Relaxed structures from a DFT study of a free-standing (110) film of 6 cation layers cut from tetragonal (P42/nmc) HfO2; indexed on a 3.6 × 3.6 × 5.2 Å cell, with 2 NH3 taken up on each face per 26 Å² cell

They can include metastable forms, forms that only their symmetry keeps from distorting, and reference structures, such as a clean host or a free molecule. Many lattices were held, and may come from another functional. Learned potentials proposed many of the starting structures, and made any amorphous part.

A film (12 H, 12 Hf, 4 N and 24 O atoms), relaxed in r2SCAN+rVV10:
52
Lattice="5.0421 0 0 0 5.1571 0 0 0 33.5" pbc="T T F"
H 3.457 0.676 7.006
N 3.668 0.319 7.931
H 1.659 3.003 7.944
H 4.666 0.121 8.015
H 0.768 1.623 8.038
H 3.186 4.588 8.074
H 4.22 2.605 8.329
N 1.24 2.337 8.579
O 3.746 2.891 9.114
O 1.44 4.895 9.452
Hf 2.642 1.249 9.973
Hf 0.273 3.597 10.37
O 4.049 0.023 10.741
O 1.288 1.986 11.348
O 3.766 2.422 11.649
O 1.009 4.392 12.17
Hf 4.826 0.859 12.573
Hf 2.332 3.102 13.022
O 3.503 4.748 13.409
O 1.234 1.519 13.977
O 3.796 1.977 14.259
O 1.555 3.905 14.827
Hf 2.724 0.395 15.216
Hf 0.205 2.644 15.651
O 4.075 4.291 16.038
O 1.279 1.059 16.616
O 3.761 1.518 16.883
O 0.964 3.443 17.462
Hf 4.834 5.091 17.849
Hf 2.315 2.182 18.284
O 3.484 3.829 18.673
O 1.244 0.6 19.241
O 3.805 1.058 19.522
O 1.537 2.987 20.091
Hf 2.708 4.633 20.478
Hf 0.213 1.719 20.927
O 4.031 3.343 21.33
O 1.273 0.156 21.851
O 3.752 0.592 22.151
O 0.991 2.555 22.759
Hf 4.766 4.138 23.129
Hf 2.398 1.329 23.527
O 3.6 2.839 24.048
O 1.294 4.844 24.385
N 3.799 0.24 24.921
H 0.819 5.13 25.171
H 1.853 3.147 25.427
H 4.271 0.954 25.462
H 0.373 2.455 25.483
N 1.371 2.259 25.569
H 3.38 4.731 25.556
H 1.582 1.902 26.494
